Relaxed surfaces of TaRuBe2 (Fm-3m)

Miller indices refer to the conventional cell with roughly a = 5.6 Å. A slab's termination, or an adsorbate's site, needn't be the most stable one. Unless it was free, the lattice is the bulk crystal's, which may come from another functional.

A (311) slab (20 Be, 10 Ru and 10 Ta atoms), relaxed in RPBE with the first 14 atoms held:
40
Lattice="7.0884 0 0 2.3628 7.8365 0 0 0 23.6252" pbc="T T F"
Ta 4.726 2.85 10.504
Ta 5.907 6.768 10.504
Be 2.363 3.562 10.94
Be 3.544 7.48 10.94
Ru 5.907 0.356 11.376
Ru 7.088 4.274 11.376
Be 3.544 1.069 11.813
Be 4.726 4.987 11.813
Ta 1.181 1.781 12.249
Ta 2.363 5.699 12.249
Be 5.907 2.493 12.685
Be 7.088 6.412 12.685
Ru 3.544 3.206 13.121
Ru 4.726 7.124 13.121
Be 0.963 1.832 7.977
Ru 5.776 2.537 8.129
Ru 6.74 6.489 8.177
Be 3.128 3.332 8.638
Be 4.045 0.962 8.702
Be 5.133 4.808 8.688
Be 4.257 7.261 8.652
Ta 6.462 0.068 8.914
Ta 7.698 4.191 8.917
Ru 3.231 5.434 9.711
Ru 2.162 1.487 9.784
Be 7.037 2.143 10.127
Be 8.167 6.08 10.278
Be 6.773 0.164 13.563
Be 1.205 3.933 13.698
Ta 4.149 0.702 14.17
Ta 5.773 4.869 14.182
Ru 6.935 2.218 14.838
Be 3.159 4.853 14.765
Ru 8.322 6.144 14.786
Be 2.21 2.283 14.864
Be 4.653 2.921 15.226
Ta 3.863 7.595 15.276
Be 6.047 0.341 15.804
Be 6.381 6.732 15.904
Ta 7.556 4.211 16.126

A (311) slab (20 Be, 10 Ru and 10 Ta atoms), relaxed in RPBE with the first 25 atoms held:
40
Lattice="7.0884 0 0 2.3628 7.8365 0 0 0 23.6252" pbc="T T F"
Ta 7.556 4.211 6.249
Be 6.381 6.732 6.471
Be 6.047 0.341 6.572
Be 4.653 2.921 7.149
Ta 3.863 7.595 7.099
Ru 6.935 2.218 7.537
Be 2.21 2.283 7.511
Be 3.159 4.853 7.61
Ru 8.322 6.144 7.589
Ta 4.149 0.702 8.205
Ta 5.773 4.869 8.193
Be 1.205 3.933 8.677
Be 6.773 0.164 8.812
Ru 3.544 3.206 9.254
Ru 4.726 7.124 9.254
Be 5.907 2.493 9.69
Be 7.088 6.412 9.69
Ta 1.181 1.781 10.126
Ta 2.363 5.699 10.126
Be 3.544 1.069 10.563
Be 4.726 4.987 10.563
Ru 5.907 0.356 10.999
Ru 7.088 4.274 10.999
Be 2.363 3.562 11.435
Be 3.544 7.48 11.435
Ta 4.83 2.824 12.057
Be 8.202 6.074 12.097
Ta 5.916 6.742 12.094
Be 7.135 2.103 12.291
Ru 2.24 1.47 12.608
Ru 3.259 5.433 12.712
Ta 6.44 0.063 13.504
Ta 7.703 4.193 13.488
Be 3.123 3.34 13.809
Be 4.211 7.284 13.836
Be 4.008 0.978 13.905
Be 5.092 4.803 13.885
Ru 5.855 2.516 14.342
Ru 6.774 6.47 14.34
Be 1.04 1.792 14.411

A (311) slab with N added as an adsorbate (20 Be, 1 N, 10 Ru and 10 Ta atoms), relaxed in RPBE with the first 25 atoms held:
41
Lattice="7.0884 0 0 2.3628 7.8365 0 0 0 23.6252" pbc="T T F"
Be 0.963 1.832 6.727
Ru 5.776 2.537 6.879
Ru 6.74 6.489 6.927
Be 3.128 3.332 7.388
Be 5.133 4.808 7.438
Be 4.257 7.261 7.402
Be 4.045 0.962 7.452
Ta 6.462 0.068 7.664
Ta 7.698 4.191 7.667
Ru 2.162 1.487 8.534
Ru 3.231 5.434 8.461
Be 7.037 2.143 8.877
Be 8.167 6.08 9.028
Ta 4.726 2.85 9.254
Ta 5.907 6.768 9.254
Be 2.363 3.562 9.69
Be 3.544 7.48 9.69
Ru 5.907 0.356 10.126
Ru 7.088 4.274 10.126
Be 3.544 1.069 10.563
Be 4.726 4.987 10.563
Ta 1.181 1.781 10.999
Ta 2.363 5.699 10.999
Be 5.907 2.493 11.435
Be 7.088 6.412 11.435
Ru 4.634 7.117 11.715
Ru 3.634 3.162 11.905
Be 6.705 0.171 12.331
Be 8.045 3.995 12.389
Ta 4.052 0.707 12.919
Ta 5.478 4.932 12.987
Ru 6.448 2.396 13.597
Ru 8.166 6.153 13.577
Be 1.971 2.204 13.733
Be 2.925 4.713 13.758
Ta 3.802 7.317 13.936
Be 4.067 2.967 14.402
Be 5.957 0.358 14.542
Be 6.262 6.724 14.686
N 2.559 3.407 14.903
Ta 7.832 4.091 14.941

A (311) slab with N added as an adsorbate (20 Be, 1 N, 10 Ru and 10 Ta atoms), relaxed in RPBE with the first 25 atoms held:
41
Lattice="7.0884 0 0 2.3628 7.8365 0 0 0 23.6252" pbc="T T F"
Be 0.963 1.832 6.727
Ru 5.776 2.537 6.879
Ru 6.74 6.489 6.927
Be 3.128 3.332 7.388
Be 5.133 4.808 7.438
Be 4.257 7.261 7.402
Be 4.045 0.962 7.452
Ta 6.462 0.068 7.664
Ta 7.698 4.191 7.667
Ru 2.162 1.487 8.534
Ru 3.231 5.434 8.461
Be 7.037 2.143 8.877
Be 8.167 6.08 9.028
Ta 4.726 2.85 9.254
Ta 5.907 6.768 9.254
Be 2.363 3.562 9.69
Be 3.544 7.48 9.69
Ru 5.907 0.356 10.126
Ru 7.088 4.274 10.126
Be 3.544 1.069 10.563
Be 4.726 4.987 10.563
Ta 1.181 1.781 10.999
Ta 2.363 5.699 10.999
Be 5.907 2.493 11.435
Be 7.088 6.412 11.435
Ru 4.64 7.146 11.654
Ru 3.535 3.112 11.91
Be 6.808 0.055 12.28
Be 8.254 3.907 12.506
Ta 4.295 0.744 12.927
Ta 5.618 5.058 12.962
Ru 6.945 2.142 13.529
Be 3.056 4.696 13.548
Ru 8.207 6.086 13.595
Be 2.227 1.968 13.753
Be 4.831 2.998 13.938
Ta 3.833 7.2 13.966
Be 6.209 0.255 14.522
N 3.046 0.572 14.511
Be 6.296 6.972 14.747
Ta 7.265 4.165 14.883

A (311) slab with N added as an adsorbate (20 Be, 1 N, 10 Ru and 10 Ta atoms), relaxed in RPBE with the first 25 atoms held:
41
Lattice="7.0884 0 0 2.3628 7.8365 0 0 0 23.6252" pbc="T T F"
Ta 7.556 4.211 6.249
Be 6.381 6.732 6.471
Be 6.047 0.341 6.572
Be 4.653 2.921 7.149
Ta 3.863 7.595 7.099
Ru 6.935 2.218 7.537
Be 2.21 2.283 7.511
Be 3.159 4.853 7.61
Ru 8.322 6.144 7.589
Ta 4.149 0.702 8.205
Ta 5.773 4.869 8.193
Be 1.205 3.933 8.677
Be 6.773 0.164 8.812
Ru 3.544 3.206 9.254
Ru 4.726 7.124 9.254
Be 5.907 2.493 9.69
Be 7.088 6.412 9.69
Ta 1.181 1.781 10.126
Ta 2.363 5.699 10.126
Be 3.544 1.069 10.563
Be 4.726 4.987 10.563
Ru 5.907 0.356 10.999
Ru 7.088 4.274 10.999
Be 2.363 3.562 11.435
Be 3.544 7.48 11.435
Ta 4.883 2.995 12.064
Be 8.237 6.207 12.199
Ta 5.819 6.477 12.179
Be 7.163 1.925 12.341
Ru 2.405 1.367 12.7
Ru 3.347 5.428 12.77
Be 4.713 0.648 13.094
Ta 7.678 4.134 13.471
Ta 2.391 7.678 13.746
Be 3.075 3.351 13.822
Be 5.116 4.737 14.149
Ru 5.828 2.425 14.259
Ru 7.041 6.399 14.341
Be 4.756 6.998 14.474
Be 1.231 1.989 14.667
N 1.55 0.448 14.85

A (311) slab (20 Be, 10 Ru and 10 Ta atoms), relaxed in RPBE with the first 25 atoms held:
40
Lattice="7.0884 0 0 2.3628 7.8365 0 0 0 23.6252" pbc="T T F"
Be 0.963 1.832 6.727
Ru 5.776 2.537 6.879
Ru 6.74 6.489 6.927
Be 3.128 3.332 7.388
Be 5.133 4.808 7.438
Be 4.257 7.261 7.402
Be 4.045 0.962 7.452
Ta 6.462 0.068 7.664
Ta 7.698 4.191 7.667
Ru 2.162 1.487 8.534
Ru 3.231 5.434 8.461
Be 7.037 2.143 8.877
Be 8.167 6.08 9.028
Ta 4.726 2.85 9.254
Ta 5.907 6.768 9.254
Be 2.363 3.562 9.69
Be 3.544 7.48 9.69
Ru 5.907 0.356 10.126
Ru 7.088 4.274 10.126
Be 3.544 1.069 10.563
Be 4.726 4.987 10.563
Ta 1.181 1.781 10.999
Ta 2.363 5.699 10.999
Be 5.907 2.493 11.435
Be 7.088 6.412 11.435
Ru 4.622 7.087 11.724
Ru 3.552 3.184 11.799
Be 6.758 0.162 12.3
Be 1.198 3.933 12.433
Ta 4.116 0.606 12.91
Ta 5.754 4.931 12.978
Be 3.146 4.765 13.513
Ru 8.328 6.136 13.533
Be 2.224 2.244 13.578
Ru 6.946 2.226 13.558
Be 4.667 2.868 13.874
Ta 3.879 7.489 13.952
Be 6.059 0.359 14.521
Be 6.416 6.719 14.703
Ta 7.589 4.186 14.867
